Relaxed point defects in IrSi (Pnma)

Each is one defect in a periodic cell, named by the atoms that it adds and removes. Nearby atoms may have rearranged, and its site needn't be the most stable one. Unless it was free, the lattice is the bulk crystal's, which may come from another functional.

In in place of one Si atom (InIr32Si31), relaxed in r2SCAN:
64
Lattice="5.5415 -6.5006 6.2722 -5.5415 -6.5006 6.2722 -5.5415 -6.5006 -6.2722" pbc="T T T"
Si -4.514 -8.977 -2.771
In -4.48 -5.688 -2.499
Ir -8.339 -10.632 -1.914
Ir -2.776 -10.611 -1.912
Ir -2.743 -7.556 -1.764
Ir -2.743 -3.82 -1.764
Ir -5.555 -10.628 -1.336
Ir -5.606 -7.65 -1.138
Si -1.848 -5.688 -0.474
Si -7.264 -12.189 -0.414
Si -1.727 -12.189 -0.423
Si -7.351 -9.068 -0.36
Si -1.722 -9.048 -0.339
Si -1.722 -2.328 -0.339
Si -3.771 -10.629 0.339
Si -3.792 -7.418 0.454
Ir 0.003 -12.189 1.236
Ir -5.478 -12.189 1.329
Ir -5.522 -9.174 1.308
Ir 0.026 -9.094 1.293
Ir -0.045 -5.688 1.259
Ir 0.026 -2.282 1.293
Ir -8.226 -12.189 1.788
Ir -2.832 -5.688 1.767
Ir -2.725 -12.189 1.879
Ir -2.749 -9.088 1.867
Si -1.03 -7.34 2.643
Si -1.03 -4.036 2.643
Si -1.006 -13.793 2.84
Si -1.006 -10.584 2.84
Si -6.557 -13.746 2.856
Si -6.557 -10.631 2.856
Si -4.592 -5.688 3.438
Si 0.989 -5.688 3.426
Si -4.541 -15.408 3.523
Si -4.541 -8.969 3.523
Si 1.027 -8.899 3.501
Si -4.449 -12.189 3.643
Ir 2.766 -7.266 4.36
Ir -2.797 -7.244 4.358
Ir -2.775 -13.912 4.473
Ir -2.775 -10.465 4.473
Ir -5.552 -17.063 4.907
Ir -5.552 -7.314 4.907
Ir -0.014 -7.248 4.936
Ir -5.538 -13.837 5.049
Ir -5.538 -10.54 5.049
Ir -0.065 -10.226 5.134
Si -1.759 -12.189 5.806
Si -1.809 -8.808 5.912
Si -3.818 -17.135 6.598
Si -3.818 -7.242 6.598
Si 1.77 -7.248 6.612
Si -3.754 -13.876 6.717
Si -3.754 -10.502 6.717
Si 1.75 -10.459 6.726
Ir -0.039 -12.189 7.485
Ir 0.019 -8.703 7.58
Ir -2.754 -15.613 8.118
Ir -2.791 -12.189 8.057
Ir -2.754 -8.765 8.118
Ir 2.792 -8.788 8.139
Si -1 -13.875 8.892
Si -1 -10.502 8.892
